Relaxed surfaces of YMoC2 (Pnma)

Miller indices refer to the conventional cell with roughly a = 5.7 Å, b = 3.4 Å, c = 10.7 Å. A slab's termination, or an adsorbate's site, needn't be the most stable one. Unless it was free, the lattice is the bulk crystal's, which may come from another functional.

A (101) slab (24 C, 12 Mo and 12 Y atoms), relaxed in PBEsol:
48
Lattice="3.3634 0 0 0 12.0718 0 0 0 29.7615" pbc="T T F"
Y 2.523 2.047 7.846
Y 0.841 8.829 8.244
C 2.523 10.697 8.5
C 2.523 7.368 8.727
C 2.523 4.015 8.965
C 0.841 1.505 9.248
Mo 0.841 11.609 9.162
Mo 2.523 5.807 9.941
Mo 0.841 3.556 10.03
C 2.523 8.044 9.984
Mo 2.523 9.951 10.896
C 0.841 5.453 11.021
C 0.841 11.261 11.112
Y 2.523 1.125 11.306
C 0.841 2.747 11.919
Y 0.841 7.572 12.122
Y 2.523 4.507 12.725
C 2.523 9.278 12.769
Y 0.841 10.989 13.497
C 2.523 0.878 13.688
C 2.523 6.643 13.839
Mo 0.841 2.083 13.891
C 0.841 4.114 14.448
Mo 2.523 8.632 14.799
Mo 0.841 6.084 14.963
C 2.523 10.602 15.314
Mo 2.523 0.562 15.871
C 0.841 8.073 15.923
C 0.841 1.766 16.073
Y 2.523 3.727 16.264
C 0.841 5.438 16.992
Y 0.841 10.209 17.036
Y 2.523 7.145 17.64
C 2.523 11.969 17.842
Y 0.841 1.519 18.455
C 2.523 3.455 18.649
C 2.523 9.263 18.74
Mo 0.841 4.765 18.865
Mo 2.523 11.16 19.732
C 0.841 6.672 19.777
Mo 0.841 8.909 19.82
C 2.523 1.14 20.514
Mo 2.523 3.107 20.599
C 0.841 10.701 20.796
C 0.841 7.348 21.034
C 0.841 4.019 21.261
Y 2.523 5.887 21.518
Y 0.841 0.597 21.915

A (001) slab (8 C, 4 Mo and 4 Y atoms), relaxed in PBEsol:
16
Lattice="3.3634 0 0 0 5.6499 0 0 0 25.6347" pbc="T T F"
C 2.523 4.654 7.891
Mo 0.841 5.051 8.777
Y 2.523 2.356 8.94
C 0.841 0.942 10.06
C 0.841 3.666 10.143
Y 2.523 5.188 11.365
Mo 0.841 2.32 11.706
C 2.523 1.556 12.659
C 0.841 4.094 12.976
Mo 2.523 3.33 13.929
Y 0.841 0.462 14.27
C 2.523 1.984 15.492
C 2.523 4.708 15.575
Y 0.841 3.294 16.694
Mo 2.523 0.599 16.858
C 0.841 0.996 17.744

A (102) slab (24 C, 12 Mo and 12 Y atoms), relaxed in PBEsol:
48
Lattice="3.3634 0 0 0 15.54 0 0 0 25.8606" pbc="T T F"
Y 2.523 0.761 7.697
C 0.841 2.449 7.752
Y 2.523 4.364 7.924
C 0.841 14.192 8.023
C 2.523 6.838 8.357
C 2.523 10.95 8.373
Mo 2.523 13.061 8.421
Mo 2.523 9.018 8.71
Mo 0.841 6.652 9.456
C 0.841 4.57 9.603
Mo 0.841 2.468 9.787
C 0.841 8.831 9.882
C 2.523 1.279 9.996
Y 0.841 11.194 10.287
C 2.523 13.076 10.318
Y 0.841 14.91 10.472
Y 2.523 4.772 11.497
C 0.841 6.567 11.6
Y 2.523 8.487 11.754
C 0.841 2.863 11.987
Mo 2.523 1.653 12.246
C 2.523 10.866 12.177
C 2.523 15.099 12.299
Mo 2.523 13.071 12.453
Mo 0.841 10.685 13.407
Mo 0.841 6.563 13.615
C 0.841 8.658 13.562
C 0.841 12.891 13.684
C 2.523 5.354 13.874
Y 0.841 15.269 14.107
C 2.523 1.65 14.261
Y 0.841 3.444 14.363
Y 2.523 8.846 15.388
C 0.841 10.681 15.543
Y 2.523 12.562 15.573
C 0.841 6.938 15.865
C 2.523 14.926 15.978
Mo 2.523 5.749 16.074
C 2.523 3.646 16.258
Mo 2.523 1.564 16.404
Mo 0.841 14.739 17.15
Mo 0.841 10.695 17.44
C 0.841 1.378 17.503
C 0.841 12.806 17.488
C 2.523 9.565 17.837
Y 0.841 3.852 17.936
C 2.523 5.768 18.109
Y 0.841 7.456 18.164

A (112) slab (40 C, 20 Mo and 20 Y atoms), relaxed in PBEsol:
80
Lattice="6.5752 0 0 -3.1343 12.1333 0 0 0 28.4459" pbc="T T F"
C 5.175 2.238 8.109
C 1.49 2.938 8.122
C 3.015 11.165 8.655
Y 1.645 0.569 8.806
Y 1.012 9.759 8.993
C -0.831 8.06 9.071
Mo -2.36 9.584 9.071
Mo 5.144 0.802 9.219
C -1.184 5.079 9.213
Y 0.935 6.355 9.245
Mo 0.112 3.295 9.251
Y 3.46 3.519 9.291
C 2.726 8.058 9.275
Mo 4.378 6.738 9.542
C -1.122 10.668 10.153
C 3.458 1.177 10.361
C -0.028 1.491 10.463
C 1.366 4.355 10.591
Mo 2.528 8.265 11.369
C 1.332 9.892 11.384
Y 3.471 11.276 11.466
Mo 0.139 11.629 11.517
C 4.124 6.67 11.557
Y -0.697 8.514 11.59
Y -0.731 5.01 11.821
C 1.041 6.855 11.807
Mo 5.031 1.922 11.913
Y 1.715 2.234 11.937
C 3.797 3.608 11.881
Mo 2.617 5.253 11.966
C 3.772 9.236 12.769
C -1.354 11.931 12.947
C 4.822 0.157 12.968
C -0.341 2.895 13.166
Mo 0.831 6.866 13.885
Y 1.722 9.931 13.938
C -0.355 8.505 14.012
C 2.369 5.276 14.07
Y 4.16 7.105 14.073
Mo -1.604 10.199 14.096
Mo 3.324 0.558 14.35
C 2.075 2.252 14.434
Y 4.135 3.652 14.373
C -0.649 5.48 14.376
Y -0.001 0.826 14.508
Mo 0.89 3.89 14.561
C 2.062 7.862 15.279
C 3.473 10.6 15.478
C -0.06 10.959 15.499
C 4.524 1.52 15.676
Mo -0.897 5.504 16.48
Y 0.006 8.522 16.509
Mo 3.265 8.834 16.533
C 0.679 3.901 16.639
Y 2.451 5.747 16.625
C 4.498 7.148 16.565
Y 2.417 2.243 16.856
C 4.171 4.086 16.889
Mo -1.553 11.261 16.929
Y 1.69 11.614 16.98
C 0.389 0.864 17.062
Mo 5.767 2.492 17.077
C 0.354 6.401 17.854
C 1.749 9.265 17.983
C -1.737 9.58 18.085
C 2.843 0.089 18.293
Mo 3.918 4.019 18.904
C 5.57 2.699 19.171
Y 0.786 4.401 19.201
C 2.905 5.677 19.233
Y -1.74 7.237 19.155
Mo 1.609 7.462 19.195
Mo 3.151 9.954 19.227
Mo 4.08 1.173 19.375
C 2.551 2.697 19.375
Y 0.709 0.997 19.453
Y 0.076 10.187 19.64
C 2.147 11.725 19.791
C 0.231 7.818 20.324
C 3.12 8.519 20.337

A (100) slab (16 C, 8 Mo and 8 Y atoms), relaxed in PBEsol:
32
Lattice="3.3634 0 0 0 10.668 0 0 0 27.6275" pbc="T T F"
C 2.523 10.13 8.272
Mo 0.841 0.358 8.711
Y 2.523 4.053 9.199
C 0.841 2.228 9.371
Y 0.841 6.959 10.191
Mo 2.523 9.539 10.278
C 0.841 3.017 10.456
C 0.841 10.593 10.796
C 2.523 5.402 11.134
C 2.523 8.03 11.554
Y 2.523 1.592 11.816
Mo 0.841 4.382 11.916
Y 0.841 9.261 12.935
Mo 2.523 6.563 13.031
C 0.841 2.745 13.247
C 0.841 5.605 13.771
C 2.523 0.271 13.857
C 2.523 8.079 14.38
Mo 0.841 1.229 14.597
Y 2.523 3.927 14.692
Mo 2.523 9.716 15.711
Y 0.841 6.927 15.812
C 0.841 2.696 16.074
C 0.841 0.068 16.494
C 2.523 5.259 16.831
C 2.523 8.351 17.171
Mo 0.841 4.205 17.35
Y 2.523 1.625 17.437
C 2.523 7.562 18.257
Y 0.841 9.387 18.428
Mo 2.523 5.692 18.917
C 0.841 4.796 19.355
